Relaxed structures: P63/mmc BN(0001) on Pnma LaAsTe(101)

10 cells of BN(0001) on 1 of LaAsTe(101), with [1-100] along [010]; the film is strained by +4.1% and −3.5% in the plane and +0.6% along its normal. The learned potential PET-MAD placed the film on the substrate, for up to three pairs of terminations. DFT then relaxed up to 6 Å on each side of the interface, with the rest of the substrate held and the rest of the film rigid, and the same atoms of each slab alone.

The interface (16 As, 60 B, 16 La, 60 N and 16 Te atoms), relaxed in r2SCAN+rVV10:
168
Lattice="4.1834 0 0 0 13.0274 0 0 0 57.6" pbc="T T F"
Te 3.124 1.297 6.762
La 1.031 3.659 7.287
Te 1.055 6.737 8.001
As 3.126 10.321 8.823
La 1.04 12.833 8.862
As 3.119 4.44 9.388
As 1.038 2.943 10.072
La 3.142 7.63 10.3
As 1.037 10.194 10.351
Te 3.135 0.506 11.228
La 3.138 3.692 12.361
Te 1.046 6.168 12.418
Te 3.138 9.535 13.152
La 1.046 12.012 13.209
Te 1.046 2.138 14.312
As 3.138 5.563 15.129
La 1.046 8.066 15.167
As 3.138 12.712 15.613
As 1.046 11.23 16.239
La 3.138 2.849 16.684
As 1.046 5.352 16.723
Te 3.138 8.777 17.54
La 3.138 11.931 18.642
Te 1.046 1.379 18.7
Te 3.138 4.747 19.433
La 1.046 7.223 19.49
Te 1.046 10.376 20.593
As 3.138 0.774 21.41
La 1.046 3.278 21.448
As 3.138 7.924 21.894
As 1.046 6.442 22.52
As 1.046 0.564 23.004
La 3.138 11.088 22.966
Te 3.138 3.989 23.821
La 3.138 7.142 24.924
Te 1.046 9.618 24.981
Te 3.138 12.986 25.714
La 1.046 2.435 25.771
Te 1.045 5.591 26.798
As 3.136 9.006 27.695
La 1.045 11.551 27.833
As 3.139 3.103 28.122
As 1.06 1.598 28.814
La 3.138 6.278 29.109
As 1.046 8.822 29.297
Te 3.135 12.446 30.18
La 3.153 2.482 30.971
Te 1.05 4.889 31.116
N 0.497 1.02 34.196
B 1.916 1.007 34.201
N 2.592 2.323 34.178
N 0.493 8.831 34.233
B 1.911 8.833 34.224
N 2.586 10.137 34.2
B 4.003 10.132 34.195
N 0.494 11.438 34.187
B 1.91 11.433 34.185
N 2.588 12.743 34.203
B 4.005 12.731 34.182
B 4.014 2.324 34.283
B 1.912 3.636 34.306
N 2.588 4.926 34.347
B 1.91 6.233 34.316
N 2.586 7.531 34.264
B 4.002 7.53 34.283
N 0.495 3.618 34.372
B 4.004 4.934 34.353
N 0.494 6.231 34.367
B 0.595 1.024 37.507
N 2.012 1.026 37.502
B 2.685 2.329 37.521
N 4.103 2.327 37.516
B 0.594 3.631 37.527
N 2.012 3.631 37.528
B 2.686 4.935 37.532
N 4.104 4.933 37.535
B 0.595 6.237 37.526
N 2.013 6.237 37.53
B 2.688 7.54 37.518
N 4.105 7.539 37.52
B 0.596 8.841 37.507
N 2.014 8.843 37.507
B 2.688 10.145 37.498
N 4.106 10.144 37.498
B 0.596 11.446 37.495
N 2.013 11.448 37.495
B 2.687 12.749 37.497
N 4.104 12.749 37.497
N 0.44 1.026 40.771
B 1.857 1.026 40.772
N 2.531 2.328 40.771
B 3.949 2.329 40.772
N 0.44 3.631 40.771
B 1.857 3.631 40.772
N 2.531 4.934 40.771
B 3.949 4.934 40.772
N 0.44 6.237 40.771
B 1.857 6.237 40.772
N 2.531 7.539 40.771
B 3.949 7.54 40.772
N 0.44 8.842 40.771
B 1.857 8.842 40.772
N 2.531 10.145 40.771
B 3.949 10.145 40.772
N 0.44 11.448 40.771
B 1.857 11.448 40.772
N 2.531 12.75 40.771
B 3.949 12.75 40.772
B 0.446 1.032 44.026
N 1.863 1.032 44.026
B 2.537 2.335 44.026
N 3.954 2.334 44.026
B 0.446 3.637 44.026
N 1.863 3.637 44.026
B 2.537 4.94 44.026
N 3.954 4.94 44.026
B 0.446 6.243 44.026
N 1.863 6.243 44.026
B 2.537 7.546 44.026
N 3.954 7.545 44.026
B 0.446 8.848 44.026
N 1.863 8.848 44.026
B 2.537 10.151 44.026
N 3.954 10.151 44.026
B 0.446 11.454 44.026
N 1.863 11.454 44.026
B 2.537 12.757 44.026
N 3.954 12.756 44.026
N 0.414 1.02 47.394
B 1.831 1.02 47.394
N 2.505 2.323 47.394
B 3.923 2.323 47.394
N 0.414 3.626 47.394
B 1.831 3.626 47.394
N 2.505 4.928 47.394
B 3.923 4.928 47.394
N 0.414 6.231 47.394
B 1.831 6.231 47.394
N 2.505 7.534 47.394
B 3.923 7.534 47.394
N 0.414 8.837 47.394
B 1.831 8.837 47.394
N 2.505 10.139 47.394
B 3.923 10.139 47.394
N 0.414 11.442 47.394
B 1.831 11.442 47.394
N 2.505 12.745 47.394
B 3.923 12.745 47.394
B 0.478 1.017 50.748
N 1.895 1.017 50.747
B 2.57 2.32 50.748
N 3.986 2.32 50.747
B 0.478 3.623 50.748
N 1.895 3.623 50.747
B 2.57 4.925 50.748
N 3.986 4.925 50.747
B 0.478 6.228 50.748
N 1.895 6.228 50.747
B 2.57 7.531 50.748
N 3.986 7.531 50.747
B 0.478 8.834 50.748
N 1.895 8.833 50.747
B 2.57 10.136 50.748
N 3.986 10.136 50.747
B 0.478 11.439 50.748
N 1.895 11.439 50.747
B 2.57 12.742 50.748
N 3.986 12.742 50.747

The strained slab of P63/mmc BN(0001) alone (60 B and 60 N atoms), relaxed in r2SCAN+rVV10:
120
Lattice="4.1834 0 0 0 13.0274 0 0 0 30.24" pbc="T T F"
N 0.498 1.009 6.77
B 1.915 1.009 6.77
N 2.59 2.312 6.77
B 4.007 2.312 6.77
N 0.498 3.615 6.77
B 1.915 3.615 6.77
N 2.59 4.918 6.77
B 4.007 4.918 6.77
N 0.498 6.221 6.77
B 1.915 6.221 6.77
N 2.59 7.523 6.77
B 4.007 7.523 6.77
N 0.498 8.826 6.77
B 1.915 8.826 6.77
N 2.59 10.129 6.77
B 4.007 10.129 6.77
N 0.498 11.432 6.77
B 1.915 11.432 6.77
N 2.59 12.734 6.77
B 4.007 12.734 6.769
B 0.547 1.031 10.122
N 1.964 1.031 10.121
B 2.639 2.334 10.122
N 4.056 2.334 10.121
B 0.547 3.636 10.122
N 1.964 3.636 10.121
B 2.639 4.939 10.122
N 4.056 4.939 10.121
B 0.547 6.242 10.122
N 1.964 6.242 10.121
B 2.639 7.545 10.122
N 4.056 7.545 10.121
B 0.547 8.847 10.122
N 1.964 8.847 10.121
N 4.056 10.15 10.121
B 2.639 10.15 10.122
B 0.547 11.453 10.122
N 1.964 11.453 10.121
B 2.639 12.756 10.122
N 4.056 12.755 10.121
N 0.517 1.034 13.494
B 1.934 1.034 13.495
N 2.609 2.336 13.494
B 4.026 2.336 13.495
N 0.517 3.639 13.494
B 1.934 3.639 13.495
N 2.609 4.942 13.494
B 4.026 4.942 13.495
N 0.517 6.245 13.494
B 1.934 6.245 13.495
N 2.609 7.547 13.494
B 4.026 7.547 13.495
N 0.517 8.85 13.494
B 1.934 8.85 13.495
N 2.609 10.153 13.494
B 4.026 10.153 13.495
N 0.517 11.456 13.494
B 1.934 11.456 13.495
N 2.609 12.758 13.494
B 4.026 12.758 13.495
B 0.523 1.04 16.748
N 1.94 1.04 16.749
B 2.615 2.342 16.748
N 4.032 2.342 16.749
B 0.523 3.645 16.748
N 1.94 3.645 16.749
B 2.615 4.948 16.748
N 4.032 4.948 16.749
B 0.523 6.251 16.748
N 1.94 6.251 16.749
B 2.615 7.553 16.748
N 4.032 7.553 16.749
B 0.523 8.856 16.748
N 1.94 8.856 16.749
B 2.615 10.159 16.748
N 4.032 10.159 16.749
B 0.523 11.462 16.748
N 1.94 11.461 16.749
B 2.615 12.764 16.748
N 4.032 12.764 16.749
N 0.491 1.028 20.116
B 1.909 1.028 20.116
N 2.583 2.331 20.116
B 4 2.331 20.116
N 0.491 3.634 20.116
B 1.909 3.634 20.116
N 2.583 4.936 20.116
B 4 4.936 20.116
N 0.491 6.239 20.116
B 1.909 6.239 20.116
N 2.583 7.542 20.116
B 4 7.542 20.116
N 0.491 8.845 20.116
B 1.909 8.845 20.116
N 2.583 10.147 20.116
B 4 10.147 20.116
N 0.491 11.45 20.116
B 1.909 11.45 20.116
N 2.583 12.753 20.116
B 4 12.753 20.116
B 0.556 1.025 23.471
N 1.972 1.025 23.47
B 2.647 2.328 23.471
N 4.064 2.328 23.47
B 0.556 3.631 23.471
N 1.972 3.63 23.47
B 2.647 4.933 23.471
N 4.064 4.933 23.47
B 0.556 6.236 23.471
N 1.972 6.236 23.47
B 2.647 7.539 23.471
N 4.064 7.539 23.47
B 0.556 8.841 23.471
N 1.972 8.841 23.47
B 2.647 10.144 23.471
N 4.064 10.144 23.47
B 0.556 11.447 23.471
N 1.972 11.447 23.47
B 2.647 12.75 23.471
N 4.064 12.75 23.47
